Relaxed surfaces of Nb3Si (P42/n)

Miller indices refer to the conventional cell with roughly a = 10.2 Å, c = 5.2 Å. A slab's termination, or an adsorbate's site, needn't be the most stable one. Unless it was free, the lattice is the bulk crystal's, which may come from another functional.

A (110) slab (48 Nb and 16 Si atoms), relaxed in r2SCAN:
64
Lattice="5.2058 0 0 0 14.4622 0 0 0 27.8478" pbc="T T F"
Nb 4.039 3.354 7.662
Nb 1.167 10.585 7.662
Si 0.244 5.502 7.761
Nb 2.835 5.904 7.81
Si 4.961 12.734 7.761
Nb 2.371 13.136 7.81
Nb 0.088 0.84 8.117
Nb 5.117 8.071 8.117
Si 2.692 1.22 8.286
Si 2.514 8.451 8.286
Nb 1.472 3.484 8.953
Nb 3.733 10.716 8.953
Nb 1.45 6.472 10.076
Nb 3.756 13.703 10.076
Nb 4.147 4.929 10.179
Nb 1.059 12.16 10.179
Nb 4.039 2.248 10.411
Nb 1.167 9.479 10.411
Nb 1.356 0.717 10.511
Nb 3.85 7.948 10.511
Nb 1.483 3.712 11.665
Nb 3.723 10.943 11.665
Si 2.802 5.949 12.202
Si 2.404 13.181 12.202
Si 0.143 1.708 12.667
Nb 0.161 6.325 12.718
Si 5.063 8.939 12.667
Nb 5.045 13.556 12.718
Nb 2.709 1.175 13.013
Nb 2.496 8.406 13.013
Nb 3.984 3.802 13.222
Nb 1.222 11.033 13.222
Nb 1.222 3.429 14.626
Nb 3.984 10.66 14.626
Nb 2.496 6.056 14.835
Nb 2.709 13.287 14.835
Nb 5.045 0.906 15.129
Nb 0.161 8.137 15.129
Si 5.063 5.524 15.181
Si 0.143 12.755 15.181
Si 2.404 1.282 15.646
Si 2.802 8.513 15.646
Nb 3.723 3.52 16.183
Nb 1.483 10.751 16.183
Nb 3.85 6.514 17.337
Nb 1.356 13.745 17.337
Nb 1.167 4.983 17.437
Nb 4.039 12.214 17.437
Nb 1.059 2.302 17.669
Nb 4.147 9.533 17.669
Nb 3.756 0.759 17.772
Nb 1.45 7.99 17.772
Nb 3.733 3.747 18.895
Nb 1.472 10.978 18.895
Si 2.514 6.011 19.562
Si 2.692 13.242 19.562
Nb 5.117 6.391 19.731
Nb 0.088 13.622 19.731
Nb 2.371 1.327 20.038
Nb 2.835 8.558 20.038
Si 4.961 1.729 20.087
Si 0.244 8.96 20.087
Nb 1.167 3.877 20.186
Nb 4.039 11.109 20.186

A (111) slab (72 Nb and 24 Si atoms), relaxed in r2SCAN:
96
Lattice="11.4751 0 0 2.3616 11.2294 0 0 0 26.5876" pbc="T T F"
Nb 1.066 2.53 7.638
Nb 7.612 10.811 7.647
Si 9.963 6.317 7.764
Nb 7.92 7.902 7.827
Nb 9.509 2.892 7.879
Si 2.899 0.763 7.983
Nb 2.521 5.114 7.965
Nb 10.152 9.213 8.027
Si 2.49 9.302 8.126
Nb 4.411 2.93 8.22
Nb 12.466 7.141 8.16
Si 6.972 3.457 8.301
Nb 5.575 5.677 8.438
Nb 5.543 9.385 8.504
Nb 9.868 0.029 8.601
Nb 6.947 0.904 8.987
Nb 11.219 4.506 9.234
Nb 8.167 5.446 9.589
Nb 3.698 7.458 9.566
Si 11.204 1.91 9.713
Nb 3.557 10.971 9.787
Nb 2.274 2.775 9.973
Si 6.492 7.481 9.969
Si 3.847 4.826 10.124
Nb 10.284 7.436 10.161
Nb 4.193 0.505 10.328
Nb 8.098 9.541 10.325
Nb 8.893 2.776 10.427
Si 10.583 10.239 10.355
Nb 12.771 8.853 10.53
Nb 5.738 3.15 10.677
Nb 1.479 5.729 10.804
Nb 10.108 0.391 11.606
Nb 5.278 9.083 11.589
Nb 5.467 5.952 11.811
Nb 6.98 0.778 11.906
Si 7.599 4.512 12.011
Nb 11.649 3.09 12.06
Nb 10.109 5.243 12.148
Nb 7.945 7.336 12.222
Si 2.902 10.015 12.271
Nb 2.105 0.831 12.397
Si 11.72 7.327 12.439
Nb 3.196 3.782 12.516
Si 4.663 1.604 12.674
Nb 3.087 7.378 12.665
Nb 10.004 9.311 12.738
Nb 7.042 10.27 13.199
Nb 8.823 2.605 13.389
Nb 5.862 3.565 13.85
Si 8.841 0.042 13.914
Nb 1.303 5.498 13.922
Si 4.145 5.548 14.149
Nb 12.669 9.093 14.071
Nb 11.399 0.816 14.191
Si 1.488 2.861 14.317
Nb 7.92 5.539 14.366
Nb 5.756 7.633 14.44
Nb 4.216 9.786 14.527
Si 8.266 8.364 14.576
Nb 6.523 0.869 14.681
Nb 10.398 6.923 14.777
Nb 3.395 1.255 14.981
Nb 10.587 3.793 14.999
Nb 2.911 7.147 15.784
Nb 10.127 9.725 15.91
Nb 3.094 4.023 16.058
Si 5.282 2.637 16.233
Nb 6.972 10.1 16.161
Nb 9.311 1.142 16.26
Nb 7.767 3.335 16.263
Nb 5.581 5.44 16.426
Si 12.018 8.049 16.463
Si 9.374 5.395 16.619
Nb 13.592 10.1 16.614
Nb 0.833 1.905 16.801
Si 4.661 10.965 16.875
Nb 12.167 5.417 17.022
Nb 7.698 7.429 16.998
Nb 4.646 8.37 17.353
Nb 6.557 0.742 17.601
Nb 3.635 1.618 17.987
Nb 10.322 3.491 18.083
Nb 10.29 7.199 18.15
Si 8.894 9.419 18.286
Nb 3.4 5.735 18.427
Nb 11.455 9.946 18.367
Si 1.9 3.573 18.462
Si 10.604 0.883 18.604
Nb 5.713 3.662 18.56
Nb 1.869 7.762 18.623
Nb 6.356 9.984 18.708
Nb 7.945 4.974 18.761
Si 5.902 6.558 18.823
Nb 8.253 2.065 18.941
Nb 3.324 10.346 18.95

A (101) slab (72 Nb and 24 Si atoms), relaxed in r2SCAN:
96
Lattice="10.2263 0 0 0 11.4751 0 0 0 28.2296" pbc="T T F"
Si 2.204 0.77 7.365
Nb 6.899 9.046 7.693
Nb 7.481 6.06 7.854
Nb 1.583 3.227 8.075
Si 9.814 4.984 8.136
Nb 9.466 7.764 8.097
Nb 4.57 1.879 8.214
Nb 4.02 10.566 8.284
Nb 9.814 1.036 8.487
Si 5.555 4.367 8.489
Nb 1.098 10.17 8.508
Nb 4.951 7.01 8.634
Nb 6.735 0.352 8.903
Nb 7.941 3.25 8.934
Nb 1.592 6.229 9.264
Si 2.894 8.521 9.363
Si 7.462 7.713 9.763
Nb 8.503 10.124 9.806
Nb 2.415 1.426 9.944
Nb 3.399 4.453 10.047
Nb 5.459 9.205 10.298
Nb 0.339 3.483 10.411
Si 4.672 0.263 10.462
Nb 9.174 5.975 10.602
Nb 5.721 2.582 10.701
Si 0.437 11.333 10.675
Nb 6.167 5.71 10.761
Nb 0.591 8.369 10.832
Nb 8.647 1.405 11.273
Nb 2.708 10.272 11.386
Si 7.927 3.894 11.466
Nb 3.532 7.264 11.562
Si 2.282 3.182 12.095
Nb 6.704 11.307 12.065
Nb 1.574 5.693 12.332
Nb 7.523 8.306 12.265
Nb 9.628 10.16 12.726
Nb 4.048 1.366 12.809
Nb 4.487 4.495 12.828
Si 9.778 7.291 12.946
Nb 1.062 1.078 12.955
Nb 9.85 3.556 13.165
Si 5.574 6.806 13.2
Nb 4.748 9.356 13.291
Nb 6.782 2.667 13.521
Nb 7.839 5.621 13.561
Nb 1.689 8.528 13.792
Si 2.823 10.905 14.008
Si 7.404 10.016 14.222
Nb 8.538 0.918 14.437
Nb 2.388 3.826 14.669
Nb 3.444 6.779 14.709
Nb 5.478 0.091 14.939
Si 4.652 2.641 15.03
Nb 0.376 5.89 15.065
Si 0.448 2.156 15.284
Nb 9.164 8.369 15.275
Nb 5.739 4.952 15.401
Nb 6.179 8.081 15.421
Nb 0.599 10.762 15.503
Nb 8.652 3.753 15.898
Nb 2.703 1.141 15.965
Si 7.945 6.265 16.135
Nb 3.523 9.615 16.164
Nb 6.694 2.182 16.668
Si 2.299 5.553 16.764
Nb 7.518 10.649 16.844
Nb 1.579 8.042 16.957
Nb 9.635 1.078 17.397
Nb 4.059 3.736 17.469
Nb 4.505 6.865 17.529
Nb 1.053 3.471 17.627
Si 9.789 9.589 17.555
Nb 9.887 5.963 17.818
Si 5.554 9.184 17.767
Nb 4.767 0.242 17.931
Nb 6.827 4.993 18.183
Nb 7.811 8.021 18.286
Nb 1.723 10.798 18.424
Si 2.764 1.733 18.467
Si 7.332 0.925 18.867
Nb 8.635 3.217 18.966
Nb 2.285 6.197 19.295
Nb 3.492 9.095 19.326
Nb 5.275 2.437 19.596
Si 4.672 5.08 19.741
Nb 0.412 8.41 19.742
Nb 9.128 10.752 19.722
Nb 6.206 10.356 19.946
Nb 5.656 7.567 20.016
Nb 0.76 1.682 20.132
Si 0.412 4.463 20.094
Nb 8.644 6.22 20.155
Nb 2.745 3.386 20.375
Nb 3.328 0.4 20.537
Si 8.022 8.677 20.865

A (301) slab (96 Nb and 32 Si atoms), relaxed in r2SCAN:
128
Lattice="10.2263 0 0 0 18.6675 0 0 0 26.9554" pbc="T T F"
Si 5.458 14.482 7.555
Si 2.274 10.866 8.259
Nb 4.576 12.171 8.357
Nb 7.748 13.498 8.413
Nb 9.638 2.908 8.466
Si 0.365 7.076 8.616
Nb 8.719 8.974 8.622
Nb 9.082 16.805 8.641
Nb 7.417 0.749 8.699
Nb 3.661 18.353 8.731
Si 2.901 4.153 8.795
Nb 8.294 5.743 8.838
Nb 3.375 15.329 8.844
Nb 9.811 11.442 8.948
Nb 6.191 16.586 8.857
Nb 4.656 2.163 9.125
Si 7.191 3.315 9.212
Si 9.867 0.489 9.48
Nb 0.149 14.406 9.599
Nb 5.261 4.99 9.686
Nb 4.065 9.493 9.691
Nb 6.821 11.009 9.7
Nb 2.698 6.709 9.755
Nb 1.765 1.942 9.88
Nb 6.77 7.834 9.862
Nb 1.113 9.339 9.969
Nb 2.479 12.678 10.106
Nb 1.552 17.442 10.101
Nb 0.695 4.744 10.173
Nb 5.755 13.867 10.249
Si 7.928 15.323 10.274
Si 5.594 0.072 10.378
Nb 9.635 7.188 11.032
Si 4.655 11.687 10.995
Nb 9.135 2.526 11.056
Si 2.155 15.14 11.114
Nb 4.466 16.57 11.14
Nb 7.978 17.949 11.051
Nb 7.571 5.169 11.345
Nb 8.61 13.056 11.285
Nb 3.484 3.99 11.413
Nb 8.532 9.917 11.431
Nb 6.197 2.331 11.54
Si 0.467 11.435 11.453
Nb 3.42 0.808 11.624
Si 2.866 8.495 11.736
Nb 4.759 6.738 11.816
Nb 9.832 15.915 11.89
Nb 0.375 0.278 12.225
Nb 5.499 9.461 12.171
Si 7.373 7.688 12.36
Si 9.817 4.806 12.528
Nb 4.015 13.866 12.533
Nb 2.744 10.957 12.608
Nb 6.787 15.346 12.629
Nb 1.724 6.304 12.658
Nb 6.614 12.135 12.731
Nb 1.55 3.066 12.841
Nb 1.043 13.645 12.877
Si 8.024 1.072 12.972
Si 5.578 4.485 12.989
Nb 0.629 9.041 13.125
Nb 2.338 16.917 13.07
Nb 5.757 18.223 13.064
Nb 9.598 11.487 13.83
Nb 4.469 2.306 13.891
Nb 7.888 3.612 13.885
Si 2.203 0.789 13.984
Si 4.648 16.044 13.966
Nb 9.183 6.884 14.078
Nb 8.676 17.463 14.115
Nb 3.612 8.394 14.225
Nb 3.439 5.183 14.327
Nb 7.482 9.572 14.348
Nb 8.502 14.225 14.298
Nb 6.211 6.663 14.422
Si 0.41 15.723 14.427
Si 2.854 12.841 14.595
Nb 9.851 1.583 14.73
Nb 4.728 11.067 14.785
Nb 0.395 4.614 15.066
Nb 5.467 13.791 15.14
Si 7.361 12.034 15.22
Nb 6.807 1.053 15.331
Nb 4.029 18.197 15.416
Si 9.76 9.094 15.502
Nb 1.694 10.612 15.524
Nb 6.743 16.539 15.542
Nb 2.655 15.36 15.611
Nb 1.616 7.473 15.671
Nb 5.76 3.959 15.816
Si 8.071 5.389 15.842
Nb 2.248 2.58 15.905
Nb 0.591 13.341 15.923
Nb 1.091 18.003 15.9
Si 5.571 8.842 15.961
Si 4.632 1.79 16.577
Si 2.298 5.206 16.682
Nb 4.471 6.662 16.707
Nb 7.747 7.851 16.85
Nb 9.531 15.785 16.782
Nb 8.674 3.087 16.855
Nb 9.114 11.19 16.986
Nb 3.456 12.695 17.093
Nb 8.462 18.587 17.076
Nb 7.528 13.82 17.201
Nb 3.406 9.519 17.255
Nb 6.161 11.036 17.265
Nb 4.965 15.539 17.27
Nb 10.077 6.123 17.356
Si 0.359 1.373 17.475
Si 3.035 17.214 17.743
Nb 5.57 18.366 17.83
Nb 0.415 9.086 18.007
Nb 4.035 3.943 18.099
Nb 6.851 5.199 18.112
Nb 1.932 14.786 18.118
Nb 6.565 2.176 18.225
Si 7.325 16.376 18.16
Nb 2.81 1.112 18.256
Nb 1.145 3.724 18.315
Nb 1.507 11.555 18.333
Si 9.861 13.453 18.339
Nb 2.478 7.031 18.542
Nb 0.588 17.621 18.489
Nb 5.65 8.358 18.599
Si 7.952 9.663 18.696
Si 4.769 6.047 19.4

A (211) slab (72 Nb and 24 Si atoms), relaxed in r2SCAN:
96
Lattice="11.4751 0 0 -4.7233 13.8082 0 0 0 25.5737" pbc="T T F"
Si 3.941 11.5 7.393
Nb -3.668 12.382 7.74
Nb 2.708 9.281 8.014
Nb 6.222 10.447 8.211
Si 10.422 2.265 8.327
Nb -0.401 11.513 8.393
Nb 1.897 6.545 8.528
Nb 5.182 13.468 8.612
Si 7.439 8.194 8.707
Nb 1.152 0.945 8.829
Nb 4.704 7.817 8.827
Si -0.631 5.845 8.921
Nb 7.95 1.554 9.032
Nb 0.017 8.361 8.968
Nb 2.205 12.669 8.993
Nb 4.441 0.583 9.061
Nb 5.765 3.102 9.706
Nb 0.699 3.721 9.735
Nb 9.003 4.101 9.654
Nb -2.497 10.195 9.743
Si -2.226 12.763 9.834
Si 3.081 2.695 9.944
Nb 6.56 6.012 9.904
Si 1.337 10.428 9.917
Nb 4.092 10.744 10.027
Nb 3.514 5.369 10.225
Nb -2.303 7.188 10.434
Nb 6.762 12.394 10.534
Si 6.301 0.688 10.824
Nb 10.477 1.655 10.927
Nb 2.557 8.347 10.871
Nb 6.442 9.329 10.958
Nb -0.067 12.421 11.145
Nb 0.72 6.433 11.231
Si 4.877 7.28 11.424
Nb 3.962 13.541 11.475
Nb 1.905 0.838 11.586
Nb -0.326 9.35 11.685
Nb 7.619 2.704 11.86
Si 8.065 5.357 11.873
Nb 4.53 2.024 12.202
Nb -1.106 4.271 12.214
Nb 2.331 11.103 12.2
Si -2.848 8.989 12.299
Si 5.131 11.326 12.306
Nb -2.52 11.542 12.313
Nb 2.035 3.808 12.358
Nb 5.515 4.782 12.398
Nb 3.265 6.349 13.176
Nb 6.745 7.322 13.216
Si 0.153 2.142 13.275
Nb 6.577 13.397 13.261
Si -1.074 13.613 13.268
Nb 6.449 0.027 13.373
Nb -1.589 6.86 13.36
Nb 4.25 9.106 13.372
Si 0.716 5.774 13.701
Nb 1.161 8.426 13.714
Nb 9.106 1.781 13.889
Nb 6.875 10.293 13.988
Si 3.903 3.851 14.15
Nb 0.095 11.398 14.099
Nb 8.06 4.698 14.343
Nb 4.124 12.518 14.429
Nb 2.338 1.801 14.616
Nb -1.697 9.475 14.647
Nb 6.224 2.784 14.703
Si 2.48 10.442 14.749
Nb -2.705 12.545 15.04
Nb -0.392 3.943 15.139
Nb 5.266 5.762 15.348
Nb 4.688 0.387 15.547
Si 5.7 8.436 15.629
Si 7.444 0.703 15.657
Nb 2.22 5.118 15.67
Si 6.283 12.176 15.739
Nb -0.198 0.936 15.83
Nb 8.082 7.409 15.839
Nb -0.222 7.03 15.92
Nb 3.015 8.029 15.867
Nb 0.83 9.576 16.542
Nb 4.339 10.548 16.512
Nb 8.764 2.77 16.606
Nb 1.852 12.27 16.581
Nb 4.076 3.314 16.747
Si 9.411 5.285 16.653
Nb 7.629 10.186 16.745
Si 1.342 2.936 16.867
Nb 6.883 4.585 17.045
Nb -1.125 11.471 16.962
Si -1.642 8.865 17.247
Nb 4.458 13.426 17.181
Nb 2.559 0.684 17.363
Nb 6.072 1.85 17.56
Nb -3.75 12.557 17.834
Si 0.116 13.438 18.181

A (130) slab (96 Nb and 32 Si atoms), relaxed in r2SCAN:
128
Lattice="5.2058 0 0 0 32.3384 0 0 0 28.0297" pbc="T T F"
Nb 3.864 24.587 7.718
Nb 1.226 23.332 7.932
Nb 3.888 3.921 8.229
Nb 1.312 20.288 8.216
Nb 2.764 1.423 8.413
Si 0.177 1.844 8.425
Si 5.065 18.1 8.398
Nb 2.491 17.609 8.481
Si 2.5 10.64 8.735
Nb 3.756 22.159 8.7
Si 2.744 26.841 8.751
Nb 1.57 6.014 8.889
Nb 0.205 15.622 9.02
Nb 4.047 12.736 9.065
Nb 1.184 28.946 9.102
Nb 5.036 31.746 9.076
Si 2.833 15.155 9.155
Si 2.413 31.339 9.224
Nb 5.162 10.25 9.348
Nb 0.087 26.372 9.353
Nb 1.421 13.042 9.814
Nb 1.379 3.7 9.883
Si 5.106 7.752 9.866
Nb 3.782 19.907 9.87
Nb 3.819 29.223 9.878
Si 5.094 23.944 10.003
Nb 2.516 8.347 10.055
Nb 4.026 5.396 10.249
Nb 2.517 24.535 10.196
Nb 1.174 21.657 10.339
Nb 3.947 2.283 10.668
Nb 1.243 18.513 10.657
Nb 4.004 17.016 10.909
Nb 1.213 0.852 10.959
Nb 4.044 13.974 11.325
Nb 2.71 11.019 11.351
Nb 2.537 27.221 11.403
Nb 1.188 30.149 11.381
Si 0.086 11.634 11.564
Nb 1.503 15.686 11.626
Si 5.155 27.806 11.608
Nb 1.325 6.315 11.696
Nb 3.718 31.829 11.708
Nb 3.865 22.48 11.787
Si 2.723 4.171 12.134
Nb 5.105 9.12 12.112
Si 2.484 20.353 12.161
Nb 0.107 25.3 12.194
Nb 0.102 3.839 12.649
Si 2.454 8.763 12.641
Nb 5.115 20.021 12.67
Si 2.746 24.978 12.753
Nb 1.449 13.382 13.009
Si 5.021 1.3 13.095
Nb 3.826 6.635 13.052
Si 0.189 17.473 13.052
Nb 1.39 22.82 13.133
Nb 3.766 29.55 13.09
Nb 2.76 18.038 13.336
Nb 2.446 1.865 13.373
Nb 4.09 15.2 13.509
Nb 1.131 31.374 13.584
Nb 3.987 11.985 13.792
Nb 1.236 28.175 13.864
Nb 1.236 10.632 14.166
Nb 3.987 26.821 14.238
Nb 1.131 7.432 14.445
Nb 4.09 23.606 14.521
Nb 2.446 4.602 14.657
Nb 2.76 20.768 14.693
Si 5.021 5.167 14.935
Nb 3.766 9.256 14.94
Nb 1.39 15.986 14.897
Si 0.189 21.333 14.978
Nb 1.449 25.424 15.021
Nb 3.826 32.171 14.978
Si 2.746 13.828 15.276
Nb 0.102 2.629 15.381
Nb 5.115 18.785 15.359
Si 2.454 30.043 15.389
Nb 0.107 13.507 15.836
Si 2.723 2.296 15.896
Si 2.484 18.453 15.869
Nb 5.105 29.686 15.918
Nb 3.865 16.326 16.243
Nb 1.325 0.152 16.334
Nb 3.718 6.977 16.321
Si 5.155 11 16.422
Nb 1.503 23.12 16.403
Si 0.086 27.172 16.466
Nb 1.188 8.657 16.648
Nb 2.537 11.585 16.627
Nb 4.044 24.832 16.705
Nb 2.71 27.787 16.678
Nb 1.213 5.615 17.071
Nb 4.004 21.79 17.121
Nb 3.947 4.184 17.362
Nb 1.243 20.293 17.373
Nb 1.174 17.149 17.691
Nb 4.026 1.072 17.781
Nb 2.517 14.271 17.834
Si 5.094 14.862 18.027
Nb 2.516 30.459 17.975
Nb 1.379 2.768 18.147
Nb 3.819 9.583 18.152
Nb 3.782 18.899 18.16
Nb 1.421 25.764 18.216
Si 5.106 31.054 18.164
Nb 0.087 12.434 18.677
Nb 5.162 28.556 18.682
Si 2.413 7.467 18.805
Nb 1.184 9.86 18.928
Si 2.833 23.651 18.874
Nb 5.036 7.06 18.953
Nb 0.205 23.184 19.01
Nb 4.047 26.07 18.965
Nb 1.57 0.454 19.14
Si 2.744 11.965 19.279
Nb 3.756 16.647 19.33
Si 2.5 28.166 19.295
Nb 2.491 21.197 19.549
Si 0.177 4.623 19.605
Nb 2.764 5.044 19.617
Si 5.065 20.706 19.631
Nb 3.888 2.546 19.801
Nb 1.312 18.518 19.814
Nb 1.226 15.474 20.098
Nb 3.864 14.219 20.311

A (221) slab (96 Nb and 32 Si atoms), relaxed in r2SCAN:
128
Lattice="14.4622 0 0 7.2311 12.6763 0 0 0 27.9505" pbc="T T F"
Si 5.881 7.555 7.798
Nb 8.39 8.097 7.803
Si 13.342 7.721 8.014
Nb 10.931 6.602 8.104
Nb 11.141 9.132 8.161
Nb 7.97 5.74 8.712
Nb 16.863 5.527 8.78
Nb 13.499 0.886 8.929
Si 16.089 9.936 8.872
Nb 4.807 5.433 8.958
Nb 13.837 5.409 9.056
Nb 18.212 8.412 9.129
Nb 6.34 9.926 9.057
Si 8.939 10.325 9.061
Nb 13.52 10.046 9.269
Nb 18.23 11.224 9.414
Si 5.614 3.011 9.752
Si 12.726 3.226 9.886
Nb 15.241 7.653 9.935
Nb 10.978 1.334 10.034
Nb 15.338 2.954 10.019
Nb 10.716 4.972 10.054
Nb 8.184 3.285 10.202
Nb 15.718 12.175 10.237
Nb 6.46 7.49 10.391
Nb 9.486 7.946 10.39
Nb 8.299 12.514 10.373
Nb 12.262 7.68 10.496
Nb 10.943 10.67 10.742
Si 20.308 11.894 10.836
Nb 3.813 0.918 10.875
Si 13.209 12.07 10.933
Nb 3.438 3.722 11.018
Si 15.748 5.341 11.05
Si 8.468 5.714 11.204
Nb 17.948 6.808 11.295
Nb 6.009 4.937 11.629
Nb 16.715 9.689 11.564
Nb 7.911 10.008 11.653
Nb 13.288 5.095 11.77
Nb 19.41 9.606 11.781
Si 8.91 1.482 11.912
Nb 13.533 1.64 11.884
Nb 6.284 1.829 11.973
Nb 13.747 9.711 11.973
Si 1.724 1.752 12.12
Nb 18.119 12.445 12.213
Nb 11.032 2.924 12.28
Nb 10.659 6.042 12.708
Si 5.504 7.249 12.874
Nb 15.369 7.215 12.936
Nb 10.762 9.165 12.971
Nb 8.425 3.873 13.083
Nb 8.11 7.467 13.098
Si 12.758 7.484 13.072
Nb 15.149 11.94 13.061
Nb 9.553 12.113 13.223
Nb 15.658 4.022 13.288
Nb 20.986 11.784 13.336
Nb 12.203 11.984 13.404
Nb 3.754 2.274 13.658
Si 13.189 3.381 13.8
Nb 3.8 5.218 13.8
Si 5.978 3.673 13.959
Si 15.716 9.607 13.992
Nb 17.893 8.062 14.15
Si 8.505 9.898 14.151
Nb 17.939 11.006 14.293
Nb 9.49 1.296 14.546
Nb 15.169 1.495 14.614
Nb 12.14 1.166 14.728
Nb 6.035 9.257 14.662
Nb 6.544 1.339 14.889
Si 8.935 5.796 14.879
Nb 13.584 5.812 14.852
Nb 13.268 9.406 14.868
Nb 10.931 4.114 14.98
Nb 6.324 6.065 15.015
Si 16.189 6.03 15.076
Nb 11.035 7.238 15.242
Nb 3.575 0.834 15.738
Nb 10.661 10.355 15.67
Si 19.969 11.527 15.831
Nb 7.946 3.569 15.978
Nb 15.409 11.451 15.978
Si 12.784 11.797 16.038
Nb 8.161 11.64 16.067
Nb 2.283 3.674 16.17
Nb 8.405 8.185 16.18
Nb 13.782 3.272 16.298
Nb 15.684 8.343 16.321
Nb 4.978 3.59 16.386
Nb 3.746 6.471 16.656
Si 13.225 7.565 16.747
Si 5.945 7.938 16.901
Nb 18.255 9.557 16.933
Si 8.485 1.21 17.018
Si 1.385 1.385 17.115
Nb 17.88 12.362 17.076
Nb 10.75 2.609 17.209
Nb 9.431 5.6 17.455
Nb 13.394 0.765 17.578
Nb 12.207 5.334 17.56
Nb 15.233 5.789 17.559
Nb 5.975 1.104 17.714
Nb 13.509 9.994 17.749
Nb 10.977 8.307 17.897
Nb 6.355 10.326 17.931
Nb 10.715 11.946 17.917
Nb 6.452 5.626 18.015
Si 8.967 10.053 18.065
Si 16.08 10.269 18.199
Nb 3.463 2.055 18.537
Nb 8.173 3.233 18.681
Nb 3.481 4.868 18.821
Si 12.754 2.955 18.889
Nb 15.353 3.353 18.893
Nb 7.856 7.87 18.894
Nb 16.887 7.846 18.993
Nb 8.194 12.394 19.022
Si 5.604 3.344 19.078
Nb 13.723 7.539 19.239
Nb 4.831 7.753 19.171
Nb 10.552 4.147 19.79
Nb 10.763 6.678 19.846
Si 8.351 5.558 19.936
Nb 13.303 5.182 20.148
Si 15.812 5.725 20.152

A (121) slab (72 Nb and 24 Si atoms), relaxed in r2SCAN with the first 36 atoms held:
96
Lattice="11.4751 0 0 4.7233 13.8082 0 0 0 24.883" pbc="T T F"
Nb 10.383 4.947 10.519
Nb 9.737 10.133 10.589
Nb 7.078 11.944 10.621
Si 14.771 12.018 10.826
Nb 3.767 5.066 11.015
Nb 4.436 2.259 11.06
Nb 11.937 12.063 11.117
Si 8.805 3.041 11.24
Nb 6.908 4.792 11.382
Nb 14.014 7.678 11.391
Si 12.117 9.428 11.533
Nb 8.985 0.406 11.657
Nb 5.011 10.211 11.713
Nb 5.679 7.403 11.759
Si 6.151 0.451 11.948
Nb 2.369 0.526 12.152
Nb 11.184 2.336 12.184
Nb 10.538 7.523 12.254
Nb 7.97 9.454 12.42
Nb 12.476 5.233 12.612
Si 7.995 6.861 12.751
Nb 9.262 12.351 12.848
Nb 13.828 10.87 12.942
Nb 4.6 13.106 12.937
Si 5.056 3.894 13.043
Si 6.753 11.693 13.166
Nb 7.208 2.481 13.273
Nb 9.455 4.717 13.268
Nb 2.546 3.236 13.362
Si 3.813 8.726 13.458
Nb 10.807 10.354 13.598
Nb 3.838 6.133 13.789
Nb 12.745 8.064 13.955
Nb 12.099 13.251 14.025
Nb 4.716 1.253 14.057
Si 0.934 1.327 14.262
Si 12.435 8.884 7.473
Nb 1.039 1.871 7.747
Nb 9.613 8.746 7.863
Nb 6.641 12.789 8.047
Nb 4.723 1.502 8.078
Nb 11.601 4.376 8.094
Si 9.676 6.194 8.134
Si 11.466 13.57 8.144
Nb 2.667 7.167 8.44
Nb 11.276 10.996 8.428
Si 8.632 11.154 8.37
Nb 3.071 3.822 8.656
Nb 13.937 13.228 8.738
Nb 4.632 11.204 8.755
Nb 8.198 4.215 8.866
Nb 10.106 2.159 9.219
Si 5.624 3.761 9.179
Nb 5.842 6.427 9.177
Si 2.682 0.957 9.542
Nb 11.444 7.71 9.55
Nb 6.928 9.406 9.462
Nb 13.72 9.994 9.55
Si 4.459 8.606 9.608
Nb 7.119 1.63 9.845
Nb 9.48 13.206 9.839
Nb 0.198 0.18 10.04
Si 12.926 5.595 10
Nb 8.408 7.249 10.196
Nb 1.413 3.021 10.507
Nb 9.619 1.375 14.473
Nb 6.154 8.189 14.479
Nb 6.804 5.333 14.564
Si 11.17 6.159 14.67
Nb 4.853 10.805 14.908
Si 14.475 12.554 14.913
Nb 9.21 7.88 14.951
Nb 11.354 3.525 15.146
Nb 8.092 10.639 15.242
Nb 7.37 13.388 15.202
Si 8.523 3.518 15.332
Nb 4.612 3.673 15.609
Nb 2.047 5.42 15.65
Nb 12.808 10.745 15.722
Nb 10.194 12.54 15.813
Nb 3.344 8.399 15.97
Nb 6.937 1.572 16.062
Nb 11.439 0.18 16.321
Nb 2.187 2.365 16.298
Si 10.345 9.925 16.27
Nb 11.954 7.888 16.496
Si 4.403 1.067 16.646
Nb 9.561 5.462 16.56
Nb 4.803 6.376 16.633
Si 7.39 6.923 16.66
Nb 6.048 9.218 16.911
Nb 13.238 13.511 16.92
Si 6.22 11.85 16.961
Nb 6.957 4.399 17.178
Nb 15.128 11.41 17.236
Nb 9.616 2.256 17.251

A (100) slab (24 Nb and 8 Si atoms), relaxed in r2SCAN with the first 13 atoms held:
32
Lattice="5.2058 0 0 0 10.2263 0 0 0 24.5068" pbc="T T F"
Nb 3.827 4.742 10.323
Si 2.76 7.38 10.485
Nb 1.224 0.615 10.567
Nb 3.982 9.611 11.309
Si 2.445 2.847 11.391
Nb 1.379 5.484 11.553
Nb 5.082 2.725 12.004
Nb 1.48 8.536 12.503
Nb 4.083 6.678 12.628
Si 0.157 0.453 13.205
Nb 2.727 1.066 13.326
Nb 2.727 4.048 13.663
Si 0.157 4.66 13.785
Nb 3.495 3.705 7.704
Nb 1.12 1.483 7.782
Si 0.04 5.623 7.973
Nb 2.677 6.102 8.264
Si 4.942 9.728 8.635
Nb 2.36 9.236 8.77
Nb 1.089 3.515 9.243
Nb 3.747 1.734 9.357
Nb 0.138 7.474 9.809
Nb 4.053 8.578 14.294
Nb 1.482 6.802 14.479
Nb 5.12 2.457 15.031
Nb 1.408 9.777 15.369
Si 2.482 2.219 15.731
Nb 4.034 5.762 15.654
Nb 1.4 4.674 16.144
Nb 4.006 0.112 16.175
Si 2.844 7.959 16.672
Nb 0.213 7.709 16.907
